Relaxed point defects in Pb3Ir4O14 (R-3m)

Each is one defect in a periodic cell, named by the atoms that it adds and removes. Nearby atoms may have rearranged, and its site needn't be the most stable one. Unless it was free, the lattice is the bulk crystal's, which may come from another functional.

One O vacancy (Ir16O55Pb12, net moment 3.1 μB), relaxed in r2SCAN:
83
Lattice="0 8.311 5.8153 7.1975 -4.1555 5.8153 7.1975 4.1555 -5.8153" pbc="T T T"
Ir 7.198 4.156 -5.804
O 5.832 3.367 -2.434
O 8.563 3.367 -2.434
O 7.198 5.733 -2.434
O 7.198 1.658 -0.992
O 5.034 5.404 -0.992
O 9.361 5.404 -0.992
O 3.612 2.085 -0.671
O 10.783 2.085 -0.671
O 7.198 8.296 -0.671
Pb 3.595 -0.005 0.009
Ir 7.198 -0.004 0.014
Pb 10.8 -0.005 0.009
Pb 1.793 3.116 0.009
Pb 5.378 3.105 -0.003
Pb 9.017 3.105 -0.003
Ir 3.595 6.235 0.014
Ir 10.8 6.235 0.014
Pb 7.198 6.257 -0.003
Pb 5.396 9.356 0.009
O 5.718 0.819 0.993
O 8.677 0.819 0.993
O 1.488 0.859 0.966
O 12.907 0.859 0.966
O 3.569 4.543 0.993
O 10.826 4.543 0.993
O 5.048 7.105 0.993
O 9.347 7.105 0.993
O 7.198 10.749 0.966
O 3.603 0.508 2.397
O 10.792 0.508 2.397
O 2.242 2.866 2.397
O 12.154 2.866 2.397
O 5.836 9.092 2.397
O 8.559 9.092 2.397
O 4.997 2.885 2.474
O 9.398 2.885 2.474
O 7.198 6.696 2.474
Ir 7.198 -2.075 2.917
Ir 1.803 1.041 2.905
Ir 5.398 1.036 2.924
Ir 8.997 1.036 2.924
Ir 12.592 1.041 2.905
Ir 3.596 4.157 2.924
Ir 10.799 4.157 2.924
Ir 1.801 7.271 2.917
Ir 5.395 7.274 2.924
Ir 9 7.274 2.924
Ir 12.594 7.271 2.917
Ir 7.198 10.385 2.905
O 5.828 -0.793 3.432
O 8.568 -0.793 3.432
O 7.198 1.576 3.444
O 2.227 5.443 3.432
O 4.964 5.445 3.444
O 9.431 5.445 3.444
O 12.168 5.443 3.432
O 3.597 7.816 3.432
O 10.798 7.816 3.432
O 7.198 -2.443 4.863
O 5.082 1.216 4.866
O 9.313 1.216 4.866
O 3.594 3.793 4.866
O 10.801 3.793 4.866
O 1.483 7.455 4.863
O 5.71 7.457 4.866
O 8.685 7.457 4.866
O 12.912 7.455 4.863
O 7.198 4.156 5.12
Pb 5.404 -1.04 5.824
Pb 7.198 2.078 5.827
Pb 1.802 5.2 5.824
Pb 5.399 5.194 5.827
Pb 8.997 5.194 5.827
O 7.198 0.005 6.538
O 3.603 6.231 6.538
O 10.792 6.231 6.538
O 5.083 2.934 6.784
O 9.312 2.934 6.784
O 7.198 6.598 6.784
O 7.198 2.581 8.215
O 5.834 4.943 8.215
O 8.561 4.943 8.215
